Relaxed crystal structures

CsMnIrH6 (P4/nmm), relaxed in r2SCAN:
{"group": "P4/nmm", "origin": 2, "cell": {"a": 5.401, "c": 8.419}, "sites": [["Cs", "2a", 0.75, 0.25, 0], ["Mn", "2b", 0.75, 0.25, 0.5], ["Ir", "2c", 0.25, 0.25, 0.3371], ["H", "2c", 0.25, 0.25, 0.1374], ["H", "2c", 0.25, 0.25, 0.5342], ["H", "8i", 0.25, 0.5545, 0.3154]]}

CsMnIrH6 (P213), relaxed in r2SCAN:
{"group": "P2_13", "cell": {"a": 7.88}, "sites": [["Cs", "4a", 0.1323, 0.1323, 0.1323], ["Mn", "4a", 0.8647, 0.8647, 0.8647], ["Ir", "4a", 0.3959, 0.3959, 0.3959], ["H", "12b", 0.6068, 0.3889, 0.4054], ["H", "12b", 0.3853, 0.184, 0.4094]]}

CsMnIrH6 (P312), relaxed in r2SCAN:
{"group": "P312", "cell": {"a": 4.778, "c": 6.523}, "sites": [["Cs", "1a", 0, 0, 0], ["Ir", "1d", "1/3", "2/3", 0.5], ["Mn", "1f", "2/3", "1/3", 0.5], ["H", "6l", 0.3301, 0.384, 0.348]]}

CsMnIrH6 (P3m1), relaxed in r2SCAN:
{"group": "P3m1", "cell": {"a": 6.493, "c": 5.024}, "sites": [["Cs", "1b", "1/3", "2/3", 0.72], ["Ir", "1a", 0, 0, -0.0811], ["Mn", "1a", 0, 0, 0.418], ["H", "3d", 0.1217, 0.8783, 0.1148], ["H", "3d", 0.8772, 0.1228, 0.7301]]}

CsMnIrH6 (P212121), relaxed in r2SCAN:
{"group": "P2_12_12_1", "cell": {"a": 9.992, "b": 5.426, "c": 7.978}, "sites": [["Cs", "4a", -0.0152, 0.2612, 0.4151], ["Mn", "4a", 0.1734, 0.3022, 0.829], ["Ir", "4a", 0.3117, 0.27, 0.1305], ["H", "4a", 0.3039, 0.5679, 0.0947], ["H", "4a", 0.3511, 0.216, 0.9274], ["H", "4a", 0.3112, -0.0391, 0.1592], ["H", "4a", 0.2791, 0.3087, 0.3308], ["H", "4a", 0.4783, 0.2751, 0.1738], ["H", "4a", 0.1489, 0.2578, 0.0927]]}

CsIrZnH6 (Pnma), no spin, relaxed in r2SCAN:
{"group": "Pnma", "cell": {"a": 9.969, "b": 5.483, "c": 7.929}, "sites": [["Cs", "4c", 0.0523, 0.25, 0.1566], ["Ir", "4c", 0.1734, 0.25, 0.6507], ["Zn", "4c", 0.3464, 0.25, 0.8899], ["H", "4c", 0.0067, 0.25, 0.7077], ["H", "4c", 0.3283, 0.25, 0.5907], ["H", "8d", 0.1385, 0.0214, 0.5054], ["H", "8d", 0.1928, 0.0277, 0.782]]}

CsMnIrH6 (P6322), relaxed in r2SCAN:
{"group": "P6_322", "cell": {"a": 4.78, "c": 13.033}, "sites": [["Cs", "2a", 0, 0, 0], ["Mn", "2c", "1/3", "2/3", 0.25], ["Ir", "2d", "1/3", "2/3", 0.75], ["H", "12i", 0.054, 0.3841, 0.6739]]}

CsMnIrH6 (P21/c), relaxed in r2SCAN:
{"group": "P2_1/c", "cell": {"a": 10.351, "b": 9.19, "c": 12.713, "beta": 120.79}, "sites": [["Cs", "4e", 0.2216, 0.0101, 0.4567], ["Cs", "4e", 0.267, 0.5279, 0.3522], ["Mn", "4e", 0.1325, 0.5728, 0.5896], ["Mn", "4e", 0.3767, 0.1479, 0.2197], ["Ir", "4e", 0.073, 0.1965, 0.1344], ["Ir", "4e", 0.4257, 0.6465, 0.7443], ["H", "4e", -0.0028, 0.7444, 0.7836], ["H", "4e", 0.0416, 0.0279, 0.171], ["H", "4e", 0.1011, 0.7757, -0.0206], ["H", "4e", 0.094, 0.132, 0.6121], ["H", "4e", 0.1488, 0.1567, 0.0463], ["H", "4e", 0.2345, 0.2063, 0.2683], ["H", "4e", 0.2578, 0.6979, 0.7267], ["H", "4e", 0.3545, 0.5381, 0.6202], ["H", "4e", 0.4139, 0.7186, 0.1522], ["H", "4e", 0.4056, 0.1043, 0.7257], ["H", "4e", 0.4377, -0.0178, 0.3423], ["H", "4e", 0.4917, 0.2569, 0.635]]}
